Relaxed structures from a DFT study of the Al-terminated θ-CuAl2(110) / 2 atomic planes of rock-salt TiN(001) / Al-terminated θ-CuAl2(110) junction

They can include metastable forms and reference structures, such as a clean host or a free molecule. Learned potentials proposed many of the starting structures, and made any amorphous part.

The stack (Al106Cu63N24Ti24), relaxed in r2SCAN under constraints:
217
Lattice="8.3926 0 0 -4.0501 12.3561 0 0 0 41" pbc="T T F"
Al 0.675 0.547 6.5
Al 4.901 3.018 6.5
Al 0.734 5.49 6.5
Al 4.959 7.961 6.5
Al 0.792 10.432 6.5
Cu 4.872 0.547 7.248
Cu 0.705 3.018 7.248
Cu 4.93 5.49 7.248
Cu 0.763 7.961 7.248
Cu -3.404 10.432 7.248
Cu 2.788 1.783 7.256
Cu -1.379 4.254 7.256
Cu 2.847 6.725 7.256
Cu -1.321 9.196 7.256
Cu 2.905 11.668 7.256
Al 6.984 1.783 8.004
Al 2.817 4.254 8.004
Al -1.35 6.725 8.004
Al 2.876 9.196 8.004
Al -1.291 11.668 8.004
Al 1.347 1.728 9.357
Al 4.229 1.837 9.357
Al 5.572 4.199 9.357
Al 0.062 4.308 9.357
Al 1.405 6.671 9.357
Al 4.288 6.78 9.357
Al -2.762 9.142 9.357
Al 0.121 9.251 9.357
Al 1.464 11.613 9.357
Al 4.346 11.722 9.357
Al 6.984 1.783 10.711
Al 2.817 4.254 10.711
Al -1.35 6.725 10.711
Al 2.876 9.196 10.711
Al -1.291 11.668 10.711
Cu 2.84 6.715 11.412
Cu 0.76 7.94 11.444
Cu 4.874 0.539 11.509
Cu 2.76 1.717 11.475
Cu 0.701 2.979 11.48
Cu -1.369 4.275 11.498
Cu 4.937 5.517 11.468
Cu -1.324 9.178 11.481
Cu -3.4 10.479 11.466
Cu 2.935 11.729 11.469
Al 4.883 3.023 11.903
Al 4.929 7.966 12.042
Al 0.815 10.425 11.963
Al 0.76 5.488 12.127
Al 0.674 0.557 12.442
Al 2.175 3.186 13.496
Al 3.551 10.267 13.501
Al -0.556 3.153 13.615
Al 3.526 5.473 13.605
Al 6.329 5.481 13.631
Al -0.607 7.967 13.601
Al 2.18 7.97 13.572
Al -2.087 10.333 13.562
Al 3.372 0.534 13.687
Al 6.407 0.552 13.693
Al 4.882 2.926 14.423
Al 0.852 10.464 14.532
Al 4.918 7.942 14.631
Al 0.776 5.575 14.761
Al 0.696 0.291 15.2
Cu -1.219 11.133 15.639
Cu 2.783 2.306 15.715
Cu 6.973 2.38 15.733
Cu 2.879 6.749 15.735
Cu -1.364 6.753 15.713
Cu 0.76 8.323 15.731
Cu 2.889 11.189 15.656
Cu 4.894 0.545 15.782
Cu 4.981 4.976 15.803
Cu 5.005 10.079 15.872
Al 2.709 4.584 16.842
Al 2.922 8.967 16.844
Al 0.703 2.546 16.938
Al -1.192 4.608 16.881
Al -1.364 8.951 16.867
Al 4.891 2.668 17.031
Cu 0.751 6.297 17.04
Al 4.959 7.017 17.048
Cu 0.812 10.681 17.039
Al 2.743 0.479 17.171
Al 7.052 0.526 17.174
N 4.919 2.606 18.946
N -1.356 4.685 18.909
N 2.843 4.682 18.87
Ti 4.941 4.71 18.939
N 4.961 6.778 18.941
N -1.302 8.825 18.941
N 2.888 8.819 18.943
N 0.717 2.582 18.976
N 0.775 6.74 19.017
Ti -1.266 6.774 18.958
Ti 2.807 6.76 19.042
Ti 0.793 8.81 19.047
Ti 4.991 8.911 19.045
N 2.801 0.541 19.091
Ti 4.889 0.521 19.137
N 6.977 0.55 19.095
Ti 2.778 2.614 19.097
Ti 7.052 2.622 19.105
Ti 0.749 4.64 19.077
N 0.815 10.86 19.108
Ti 0.692 0.512 19.169
Ti -1.304 10.843 19.185
Ti 2.935 10.845 19.182
N -3.381 10.876 19.183
Ti 4.937 2.714 21.003
Ti -1.424 4.736 21.019
Ti 2.923 4.674 20.994
N 4.95 4.728 21.023
N -1.336 6.748 21.043
Ti 5.017 6.75 20.964
N 4.892 0.585 21.128
Ti 0.697 2.565 21.099
N 0.735 4.68 21.104
Ti 0.699 6.759 21.104
Ti -1.35 8.759 21.116
N 0.797 8.79 21.093
Ti 2.936 8.768 21.134
N 4.985 8.768 21.088
N 0.692 0.543 21.199
Ti 2.764 0.551 21.212
Ti 7.013 0.563 21.202
N 2.817 2.63 21.174
N 7.011 2.652 21.195
N 2.868 6.73 21.16
Ti 0.816 10.876 21.19
Ti -3.379 10.834 21.259
N -1.28 10.842 21.311
N 2.909 10.851 21.305
Cu 4.913 1.075 23.011
Al 0.753 4.571 23.008
Al 2.888 6.333 23.131
Cu 0.78 9.009 23.059
Al 2.879 2.741 23.175
Al 6.911 2.85 23.243
Al -1.284 10.59 23.361
Al 2.914 10.674 23.351
Al 4.774 4.467 23.824
Cu -1.369 5.377 24.115
Cu -1.305 8.132 24.142
Cu 4.993 9.481 24.06
Cu 0.717 2.178 24.164
Cu 0.763 6.723 24.228
Cu 2.823 0.58 24.252
Cu 6.953 0.637 24.29
Cu 2.811 8.345 24.324
Cu 0.817 11.426 24.319
Al 4.983 6.992 24.77
Al -3.351 11.876 24.793
Al 4.836 1.9 25.218
Al 0.675 9.188 25.404
Al 0.715 4.387 25.521
Al 2.147 1.905 26.297
Al 7.687 1.908 26.282
Al 3.478 4.277 26.332
Al 6.252 4.291 26.293
Al -0.767 6.762 26.263
Al 2.226 6.808 26.286
Al -2.029 9.318 26.298
Al 3.625 9.386 26.327
Al -0.652 11.654 26.362
Al 2.196 11.796 26.375
Al 4.928 6.786 27.508
Al -3.36 11.703 27.568
Al 4.837 1.873 27.833
Al 0.716 4.324 28.039
Al 0.755 9.291 27.963
Cu 0.669 1.8 28.394
Cu 6.979 3.074 28.432
Cu 4.91 4.364 28.42
Cu 2.847 5.619 28.441
Cu 0.732 6.814 28.417
Cu -1.378 7.985 28.436
Cu 4.968 9.24 28.416
Cu 2.91 10.543 28.424
Cu 2.738 0.608 28.467
Cu 0.792 11.77 28.465
Al 6.955 0.623 29.183
Al 2.788 3.094 29.183
Al -1.379 5.566 29.183
Al 2.847 8.037 29.183
Al -1.32 10.508 29.183
Al 1.318 0.569 30.537
Al 4.2 0.678 30.537
Al 5.543 3.04 30.537
Al 0.033 3.149 30.537
Al 1.376 5.511 30.537
Al 4.259 5.62 30.537
Al 5.602 7.983 30.537
Al 0.092 8.091 30.537
Al 1.435 10.454 30.537
Al 4.317 10.562 30.537
Al 6.955 0.623 31.89
Al 2.788 3.094 31.89
Al -1.379 5.566 31.89
Al 2.847 8.037 31.89
Al -1.32 10.508 31.89
Cu 2.759 0.623 32.638
Cu 0.675 1.859 32.646
Cu 6.985 3.094 32.638
Cu 4.901 4.33 32.646
Cu 2.817 5.566 32.638
Cu 0.734 6.801 32.646
Cu -1.35 8.037 32.638
Cu 4.959 9.273 32.646
Cu 2.876 10.508 32.638
Cu 0.792 11.744 32.646
Al 4.872 1.859 33.394
Al 0.705 4.33 33.394
Al 4.93 6.801 33.394
Al 0.763 9.273 33.394
Al -3.404 11.744 33.394

The stack (Al108Cu64N24Ti24), relaxed in r2SCAN under constraints:
220
Lattice="8.3926 0 0 -4.0501 12.3561 0 0 0 41" pbc="T T F"
Al 5.668 0.105 6.5
Al 1.501 2.576 6.5
Al 5.726 5.047 6.5
Al 1.559 7.519 6.5
Al -2.608 9.99 6.5
Cu 1.471 0.105 7.248
Cu 5.697 2.576 7.248
Cu 1.53 5.047 7.248
Cu 5.755 7.519 7.248
Cu 1.588 9.99 7.248
Cu 7.78 1.341 7.256
Cu 3.613 3.812 7.256
Cu -0.554 6.283 7.256
Cu 3.672 8.754 7.256
Cu -0.495 11.225 7.256
Al 3.584 1.341 8.004
Al -0.583 3.812 8.004
Al 3.643 6.283 8.004
Al -0.525 8.754 8.004
Al 3.701 11.225 8.004
Al 6.339 1.286 9.357
Al 0.829 1.395 9.357
Al 2.172 3.757 9.357
Al 5.055 3.866 9.357
Al -1.995 6.228 9.357
Al 0.888 6.337 9.357
Al 2.231 8.7 9.357
Al 5.113 8.809 9.357
Al -1.937 11.171 9.357
Al 0.946 11.28 9.357
Al 3.584 1.341 10.711
Al -0.583 3.812 10.711
Al 3.643 6.283 10.711
Al -0.525 8.754 10.711
Al 3.701 11.225 10.711
Cu 7.771 1.321 11.434
Cu -0.556 6.29 11.412
Cu 1.595 10.002 11.424
Cu 1.472 0.115 11.505
Cu 5.693 2.545 11.483
Cu 3.616 3.808 11.512
Cu 1.535 5.068 11.471
Cu 5.742 7.516 11.477
Cu 3.655 8.741 11.488
Cu -0.487 11.272 11.479
Al 5.757 5.038 12.047
Al -2.59 9.99 12.005
Al 1.471 2.589 12.063
Al 1.52 7.518 12.141
Al 5.679 0.107 12.202
Al 0.145 9.839 13.438
Al 8.328 0.106 13.627
Al 4.327 2.595 13.609
Al 7.144 2.681 13.574
Al 0.111 4.98 13.563
Al 2.921 5.049 13.591
Al -1.209 7.543 13.615
Al 4.304 7.583 13.647
Al 2.829 10.059 13.611
Al -1.224 12.274 13.74
Al 1.493 2.28 14.648
Al 5.764 5.35 14.624
Al -3.144 10.058 14.564
Al 5.563 0.066 14.829
Al 1.472 7.6 14.768
Cu 1.574 4.515 15.646
Cu -0.963 10.229 15.577
Cu 5.726 3.145 15.667
Cu 3.618 6.243 15.731
Cu 1.43 9.996 15.706
Cu 7.747 1.443 15.785
Cu 3.68 1.573 15.8
Cu -0.452 6.156 15.781
Cu 5.768 7.879 15.848
Cu -2.617 12.235 15.906
Al 3.366 8.609 16.53
Al 3.335 11.434 16.574
Al -0.53 3.804 16.806
Al 3.652 3.903 16.864
Al -0.288 8.286 16.945
Cu 1.548 2.136 17.03
Cu 5.747 5.578 16.966
Al 1.652 6.343 17.118
Al -0.251 11.922 17.111
Al 5.775 1.365 17.185
Al -2.741 10.084 17.181
N -0.529 3.872 18.849
N 3.661 3.883 18.917
N 5.775 5.948 18.947
Ti -0.559 5.966 18.909
N -0.476 8.057 18.943
Ti 5.757 3.849 18.982
N 1.598 5.975 18.993
Ti 5.751 7.993 19.048
Ti -0.511 1.79 19.131
N 1.548 1.816 19.063
Ti 3.6 1.799 19.094
N 5.744 1.784 19.075
Ti 1.574 3.889 19.064
Ti 3.736 5.99 19.091
N 3.721 8.024 19.124
N -2.541 10.08 19.103
N -0.434 12.096 19.096
Ti 1.692 8.091 19.217
Ti 3.693 10.08 19.212
Ti -2.569 12.149 19.225
N 3.786 12.123 19.241
Ti -0.381 10.069 19.254
N 1.654 10.075 19.272
Ti 1.728 12.055 19.301
Ti 3.713 3.863 21.044
N 5.751 3.888 21.029
Ti -0.584 3.957 20.968
N -0.51 5.937 20.997
Ti 1.525 5.943 21.015
Ti 5.705 1.866 21.138
Ti 5.844 5.932 21.057
Ti -0.549 7.921 21.052
N -2.577 7.987 21.143
N 3.646 1.84 21.206
N -0.55 1.871 21.194
Ti 1.594 1.857 21.175
N 1.578 3.916 21.173
N 3.685 5.932 21.166
Ti 3.786 8.018 21.219
Ti -2.592 10.021 21.178
Ti -0.43 12.123 21.206
N 1.62 7.954 21.326
N -0.454 10.036 21.276
N 3.762 10.063 21.321
Ti 3.78 12.162 21.287
Ti 1.702 10.045 21.36
N -2.517 12.128 21.352
N 1.673 12.139 21.42
Al -0.58 2.29 23.084
Al 3.885 5.928 23.087
Cu 3.646 1.519 23.239
Al 1.395 4.09 23.159
Al -0.509 9.667 23.151
Al 1.432 7.726 23.324
Cu 3.79 10.433 23.303
Al -2.508 12.108 23.405
Al 1.674 12.207 23.464
Al 6.202 4.576 23.694
Al -2.222 7.399 23.746
Cu 3.761 3.776 24.362
Cu 3.768 8.132 24.421
Cu 1.514 2.082 24.469
Cu 5.84 2.212 24.484
Cu -2.474 9.768 24.539
Cu 1.596 9.855 24.488
Cu 7.861 0.51 24.602
Cu -0.285 6.014 24.563
Cu -0.43 11.496 24.623
Cu 2.108 5.783 24.692
Al -0.369 3.588 25.44
Al -0.327 8.411 25.501
Al 3.701 1.375 25.621
Al 3.772 10.661 25.645
Al 4.289 5.952 25.705
Al 2.368 3.737 26.529
Al 5.259 3.549 26.642
Al 5.232 8.429 26.623
Al 6.443 0.974 26.695
Al 0.867 1.06 26.661
Al -1.684 5.952 26.658
Al 2.353 8.469 26.655
Al -1.778 10.962 26.678
Al 1.033 11.031 26.706
Al 1 6.172 26.831
Al -0.485 3.548 28.068
Al -0.377 8.493 28.129
Al 3.723 1.066 28.206
Al 3.78 10.973 28.222
Al 3.734 6.021 28.264
Cu 7.893 1.109 28.787
Cu 5.815 2.334 28.835
Cu 3.721 3.54 28.764
Cu 1.63 4.739 28.791
Cu -0.451 6.009 28.846
Cu 5.881 7.269 28.781
Cu 3.794 8.495 28.793
Cu -0.391 10.943 28.799
Cu -2.473 12.203 28.758
Cu 1.7 9.721 28.858
Al 1.61 2.314 29.558
Al 5.835 4.786 29.558
Al 1.668 7.257 29.558
Al -2.499 9.728 29.558
Al 1.727 12.199 29.558
Al 4.365 2.26 30.912
Al 7.247 2.369 30.912
Al 0.198 4.731 30.912
Al 3.08 4.84 30.912
Al 4.423 7.202 30.912
Al -1.087 7.311 30.912
Al 0.256 9.674 30.912
Al 3.139 9.782 30.912
Al -3.911 12.145 30.912
Al -1.028 12.254 30.912
Al 1.61 2.314 32.266
Al 5.835 4.786 32.266
Al 1.668 7.257 32.266
Al -2.499 9.728 32.266
Al 1.727 12.199 32.266
Cu 7.89 1.079 33.021
Cu 5.806 2.314 33.014
Cu 3.722 3.55 33.021
Cu 1.639 4.786 33.014
Cu -0.445 6.021 33.021
Cu 5.864 7.257 33.014
Cu 3.781 8.492 33.021
Cu 1.697 9.728 33.014
Cu -0.386 10.964 33.021
Cu -2.47 12.199 33.014
Al 3.693 1.079 33.769
Al -0.474 3.55 33.769
Al 3.752 6.021 33.769
Al -0.415 8.492 33.769
Al 3.81 10.964 33.769

The stack (Al106Cu63N24Ti24), relaxed in r2SCAN under constraints:
217
Lattice="8.3926 0 0 -4.0501 12.3561 0 0 0 41" pbc="T T F"
Al 0.675 0.547 6.5
Al 4.901 3.018 6.5
Al 0.734 5.49 6.5
Al 4.959 7.961 6.5
Al 0.792 10.432 6.5
Cu 4.872 0.547 7.248
Cu 0.705 3.018 7.248
Cu 4.93 5.49 7.248
Cu 0.763 7.961 7.248
Cu -3.404 10.432 7.248
Cu 2.788 1.783 7.256
Cu -1.379 4.254 7.256
Cu 2.847 6.725 7.256
Cu -1.321 9.196 7.256
Cu 2.905 11.668 7.256
Al 6.984 1.783 8.004
Al 2.817 4.254 8.004
Al -1.35 6.725 8.004
Al 2.876 9.196 8.004
Al -1.291 11.668 8.004
Al 1.347 1.728 9.357
Al 4.229 1.837 9.357
Al 5.572 4.199 9.357
Al 0.062 4.308 9.357
Al 1.405 6.671 9.357
Al 4.288 6.78 9.357
Al -2.762 9.142 9.357
Al 0.121 9.251 9.357
Al 1.464 11.613 9.357
Al 4.346 11.722 9.357
Al 6.984 1.783 10.711
Al 2.817 4.254 10.711
Al -1.35 6.725 10.711
Al 2.876 9.196 10.711
Al -1.291 11.668 10.711
Cu 2.839 6.716 11.413
Cu 0.759 7.937 11.444
Cu 4.874 0.539 11.515
Cu 2.761 1.713 11.483
Cu 0.704 2.978 11.471
Cu -1.369 4.277 11.486
Cu 4.936 5.52 11.468
Cu -1.325 9.178 11.482
Cu -3.402 10.484 11.472
Cu 2.933 11.729 11.471
Al 4.887 3.026 11.89
Al 0.814 10.424 11.958
Al 0.758 5.484 12.13
Al 4.928 7.97 12.052
Al 0.667 0.563 12.453
Al 2.154 3.191 13.493
Al 3.546 10.265 13.509
Al -0.578 3.118 13.58
Al 3.525 5.467 13.602
Al 6.335 5.467 13.622
Al -0.611 7.952 13.595
Al 2.178 7.966 13.571
Al -2.094 10.314 13.566
Al 3.358 0.528 13.698
Al 6.412 0.554 13.706
Al 4.843 2.908 14.407
Al 0.852 10.46 14.525
Al 4.917 7.936 14.649
Al 0.78 5.543 14.772
Al 0.693 0.276 15.208
Cu -1.228 11.124 15.635
Cu 2.769 2.375 15.728
Cu 6.927 2.501 15.732
Cu -1.37 6.741 15.7
Cu 2.879 6.745 15.725
Cu 0.753 8.312 15.716
Cu 2.887 11.195 15.669
Cu 4.892 0.563 15.776
Cu 4.995 4.949 15.788
Cu 4.997 10.076 15.876
Al -1.38 8.926 16.838
Al 2.922 8.95 16.815
Al 0.675 2.61 16.904
Al 2.727 4.62 16.871
Al -1.214 4.651 16.933
Al 4.876 2.695 17.05
Cu 0.748 6.303 17.044
Cu 0.799 10.664 17.002
Al 2.748 0.511 17.117
Al 7.037 0.601 17.12
Al 4.951 6.959 17.065
N 0.694 2.595 18.944
N -1.376 4.691 18.935
N 2.844 4.693 18.901
N -1.309 8.818 18.913
N 2.875 8.811 18.905
N 2.78 0.547 19.021
N 6.972 0.566 19.032
Ti 2.752 2.63 19.023
N 4.913 2.629 18.971
N 0.768 6.743 19.02
Ti -1.277 6.773 18.981
N 4.95 6.756 18.969
Ti 0.784 8.805 19.005
Ti 4.979 8.897 19.009
N 0.803 10.863 19.031
Ti 4.883 0.532 19.063
Ti 7.05 2.641 19.143
Ti 0.74 4.657 19.091
Ti 4.929 4.705 19.063
Ti 2.8 6.759 19.062
Ti -1.328 10.842 19.097
N -3.392 10.887 19.076
Ti 2.934 10.85 19.088
Ti 0.674 0.523 19.174
Ti 4.853 2.616 21.048
Ti 2.893 4.639 21.031
Ti -1.42 4.76 21.046
Ti 4.996 6.785 21.014
N 0.786 8.818 21.047
Ti 2.872 0.595 21.122
N 4.874 0.591 21.141
Ti 6.867 0.569 21.131
Ti 0.776 2.618 21.076
N 2.814 2.619 21.099
N 0.735 4.695 21.12
N -1.339 6.763 21.061
Ti 0.708 6.792 21.118
Ti -1.344 8.774 21.086
Ti 2.907 8.785 21.087
N 4.976 8.767 21.083
Ti -3.392 10.752 21.148
Ti 0.802 10.911 21.091
N 0.673 0.553 21.161
N 7.006 2.643 21.228
N 4.935 4.697 21.204
N 2.854 6.733 21.184
N -1.293 10.861 21.201
N 2.897 10.859 21.195
Al 0.681 0.366 23.02
Al 0.743 4.69 23.014
Cu 0.797 9.137 22.993
Al 7 2.962 23.203
Al 2.873 6.389 23.191
Al 4.939 4.68 23.334
Al -1.261 10.816 23.27
Al 2.877 10.82 23.276
Cu 2.816 3.721 24.089
Cu -1.325 5.626 24.087
Cu -1.286 8.424 24.141
Cu 5.012 9.831 24.101
Cu 0.804 11.892 24.11
Cu 2.736 0.864 24.194
Cu 0.722 2.441 24.243
Cu 0.76 6.967 24.201
Cu 7.022 0.799 24.268
Cu 2.867 8.52 24.254
Al 4.826 2.142 24.674
Al 5.037 7.198 24.675
Al 0.734 9.576 25.287
Al -3.306 12.01 25.438
Al 0.763 4.704 25.514
Al 6.301 4.596 26.242
Al 3.601 4.743 26.238
Al -0.732 7.074 26.246
Al 7.676 2.156 26.3
Al 2.234 2.265 26.26
Al 2.203 7.169 26.284
Al -1.965 9.627 26.276
Al 3.631 9.634 26.292
Al -0.591 11.992 26.292
Al 2.182 11.997 26.283
Al 4.911 2.239 27.467
Al 4.984 7.094 27.468
Al 0.781 9.624 27.873
Al 0.748 4.669 28.012
Al -3.337 12.072 27.967
Cu 2.844 1.009 28.41
Cu 0.735 2.183 28.397
Cu 7.002 3.387 28.395
Cu 4.945 4.667 28.381
Cu 2.89 5.948 28.394
Cu 0.768 7.157 28.398
Cu -1.337 8.326 28.411
Cu 4.997 9.546 28.384
Cu 2.916 10.839 28.403
Cu 0.843 12.135 28.383
Al 7 0.959 29.148
Al 2.833 3.43 29.148
Al -1.334 5.902 29.148
Al 2.891 8.373 29.148
Al -1.276 10.844 29.148
Al 1.363 0.905 30.502
Al 4.245 1.013 30.502
Al 5.588 3.376 30.502
Al 0.078 3.485 30.502
Al 1.421 5.847 30.502
Al 4.303 5.956 30.502
Al 5.647 8.318 30.502
Al 0.136 8.427 30.502
Al 1.48 10.79 30.502
Al 4.362 10.898 30.502
Al 7 0.959 31.856
Al 2.833 3.43 31.856
Al -1.334 5.902 31.856
Al 2.891 8.373 31.856
Al -1.276 10.844 31.856
Cu 2.804 0.959 32.604
Cu 0.72 2.195 32.611
Cu 7.029 3.43 32.604
Cu 4.946 4.666 32.611
Cu 2.862 5.902 32.604
Cu 0.779 7.137 32.611
Cu -1.305 8.373 32.604
Cu 5.004 9.608 32.611
Cu 2.921 10.844 32.604
Cu 0.837 12.08 32.611
Al 4.917 2.195 33.359
Al 0.749 4.666 33.359
Al 4.975 7.137 33.359
Al 0.808 9.608 33.359
Al -3.359 12.08 33.359

The stack (Al104Cu62N24Ti24), relaxed in r2SCAN under constraints:
214
Lattice="8.3926 0 0 -4.0501 12.3561 0 0 0 41" pbc="T T F"
Al 6.908 2.156 6.5
Al 2.741 4.628 6.5
Al -1.426 7.099 6.5
Al 2.799 9.57 6.5
Al -1.368 12.041 6.5
Cu 2.711 2.156 7.248
Cu -1.456 4.628 7.248
Cu 2.77 7.099 7.248
Cu -1.397 9.57 7.248
Cu 2.828 12.041 7.248
Cu 4.795 0.921 7.256
Cu 0.628 3.392 7.256
Cu 4.853 5.863 7.256
Cu 0.686 8.334 7.256
Cu -3.481 10.806 7.256
Al 0.599 0.921 8.004
Al 4.824 3.392 8.004
Al 0.657 5.863 8.004
Al 4.883 8.334 8.004
Al 0.716 10.806 8.004
Al 3.354 0.866 9.357
Al 6.236 0.975 9.357
Al -0.813 3.338 9.357
Al 2.069 3.446 9.357
Al 3.412 5.809 9.357
Al 6.295 5.918 9.357
Al -0.755 8.28 9.357
Al 2.128 8.389 9.357
Al 3.471 10.751 9.357
Al -2.039 10.86 9.357
Al 0.599 0.921 10.711
Al 4.824 3.392 10.711
Al 0.657 5.863 10.711
Al 4.883 8.334 10.711
Al 0.716 10.806 10.711
Cu 4.773 0.885 11.445
Cu 2.69 2.178 11.441
Cu 0.646 3.439 11.439
Cu -3.45 10.83 11.426
Cu 2.838 12.022 11.429
Cu -1.458 4.651 11.485
Cu 4.847 5.84 11.455
Cu 2.754 7.043 11.466
Cu 0.673 8.324 11.474
Cu -1.384 9.614 11.486
Al 6.91 2.146 11.906
Al 2.823 9.56 11.955
Al -1.441 7.119 12.183
Al -1.394 12.079 12.302
Al 2.744 4.621 12.378
Al 4.046 2.078 13.466
Al 4.206 7.207 13.497
Al 1.436 12.004 13.505
Al 4.306 12.156 13.518
Al 1.367 2.133 13.585
Al 5.482 4.65 13.613
Al 0.025 4.686 13.569
Al 1.358 7.078 13.599
Al -2.815 9.546 13.576
Al -0.031 9.48 13.613
Al 7.189 2.28 14.467
Al 2.824 9.439 14.515
Al -1.369 7.151 14.921
Al 2.906 4.509 15.138
Al -1.365 11.937 15.06
Cu 5.008 2.836 15.443
Cu 6.883 0.084 15.55
Cu 4.9 6.218 15.605
Cu -3.531 10.814 15.615
Cu 0.806 10.765 15.58
Cu -1.429 4.647 15.669
Cu 2.766 1.943 15.83
Cu 0.714 3.298 15.758
Cu 2.739 7.229 15.751
Cu -1.378 9.474 15.773
Al 0.72 5.782 16.052
Al 0.638 0.795 16.535
Al 4.866 8.501 16.548
Al 4.784 0.639 16.619
Al 0.747 8.476 16.574
Al 2.83 10.466 16.847
Cu 6.95 2.411 16.881
Al 4.945 4.464 17.032
N 0.648 0.428 18.584
N 4.842 0.4 18.629
N 0.744 8.595 18.641
N 4.935 8.589 18.619
Ti -3.338 10.694 18.592
Ti 2.733 0.439 18.681
Ti 6.953 0.426 18.707
Ti -1.35 8.591 18.658
N -1.33 10.7 18.706
Ti 0.683 10.682 18.702
N 2.866 10.677 18.705
Ti 0.708 2.515 18.843
Ti 2.826 8.508 18.776
Ti 4.831 2.443 18.918
N 2.775 2.483 18.878
N 6.966 2.476 18.883
Ti -1.305 4.547 18.852
N 0.709 4.517 18.901
N 4.9 4.493 18.907
Ti 0.723 6.536 18.911
N 2.831 6.521 18.915
N -1.381 6.562 18.88
Ti 4.926 6.557 18.871
Ti 2.726 4.503 18.986
N 2.747 0.349 20.725
Ti 0.633 0.36 20.729
Ti 0.682 8.624 20.75
N -1.355 8.667 20.726
N -3.416 10.698 20.717
Ti -1.406 10.69 20.731
N 0.769 10.668 20.749
Ti 2.965 10.707 20.711
Ti 4.861 0.373 20.765
N 6.947 0.378 20.765
N 2.841 8.647 20.786
Ti 4.983 8.683 20.767
Ti 2.746 2.322 20.907
Ti 6.979 2.415 20.929
N -1.405 4.526 20.918
Ti -1.399 6.626 20.932
N 0.668 2.414 20.983
N 4.868 2.415 21.033
Ti 0.587 4.505 21.02
N 2.792 4.495 20.957
Ti 4.998 4.513 20.962
N 0.71 6.582 21.035
Ti 2.846 6.598 20.961
N 4.926 6.602 21.037
Al 0.856 10.651 22.62
Al 2.783 4.282 22.808
Cu 2.851 8.599 22.77
Al 0.663 6.813 23.033
Al 0.687 2.294 23.075
Al 4.821 2.33 23.087
Al 4.927 6.983 23.104
Al -3.369 11.969 23.587
Cu -1.337 8.128 23.811
Cu 2.695 1.072 23.91
Cu 6.964 3.3 23.87
Cu 5.011 9.487 23.88
Cu 4.852 0.051 24.043
Cu 4.813 4.643 24.028
Cu 2.867 10.834 23.985
Cu 0.748 4.59 24.071
Cu 2.779 6.268 24.091
Cu 0.908 9.01 24.2
Al -1.19 10.695 24.502
Al -1.424 5.765 24.595
Al 6.979 0.975 24.721
Al 2.776 3.279 25.144
Al 3.091 8.465 25.18
Al 1.309 0.907 26.047
Al -0.084 3.307 26.036
Al 1.379 10.835 26.032
Al 4.155 1.041 26.15
Al 5.528 3.379 26.071
Al 1.381 5.839 26.138
Al 4.253 5.986 26.126
Al 5.66 8.32 26.057
Al 4.316 10.872 26.077
Al -0.055 8.273 26.183
Al -1.447 5.912 27.348
Al -1.361 10.81 27.266
Al 6.899 0.951 27.462
Al 2.769 3.392 27.701
Al 2.806 8.336 27.741
Cu 2.701 0.874 28.181
Cu 0.62 2.155 28.172
Cu 6.956 3.445 28.162
Cu 4.89 4.663 28.221
Cu 2.785 5.856 28.217
Cu 0.669 7.073 28.2
Cu -1.414 8.367 28.205
Cu 4.936 9.626 28.206
Cu 2.832 10.84 28.163
Cu 0.744 12.028 28.19
Al 4.829 2.167 28.936
Al 0.662 4.638 28.936
Al 4.888 7.109 28.936
Al 0.721 9.581 28.936
Al -3.446 12.052 28.936
Al 7.584 2.113 30.289
Al 2.074 2.221 30.289
Al 3.417 4.584 30.289
Al 6.3 4.692 30.289
Al -0.75 7.055 30.289
Al 2.133 7.164 30.289
Al 3.476 9.526 30.289
Al -2.034 9.635 30.289
Al -0.691 11.997 30.289
Al 2.191 12.106 30.289
Al 4.829 2.167 31.643
Al 0.662 4.638 31.643
Al 4.888 7.109 31.643
Al 0.721 9.581 31.643
Al -3.446 12.052 31.643
Cu 2.716 0.931 32.398
Cu 0.633 2.167 32.391
Cu 6.942 3.402 32.398
Cu 4.858 4.638 32.391
Cu 2.775 5.874 32.398
Cu 0.691 7.109 32.391
Cu -1.392 8.345 32.398
Cu 4.917 9.581 32.391
Cu 2.833 10.816 32.398
Cu 0.75 12.052 32.391
Al 6.913 0.931 33.147
Al 2.746 3.402 33.147
Al -1.421 5.874 33.147
Al 2.804 8.345 33.147
Al -1.363 10.816 33.147
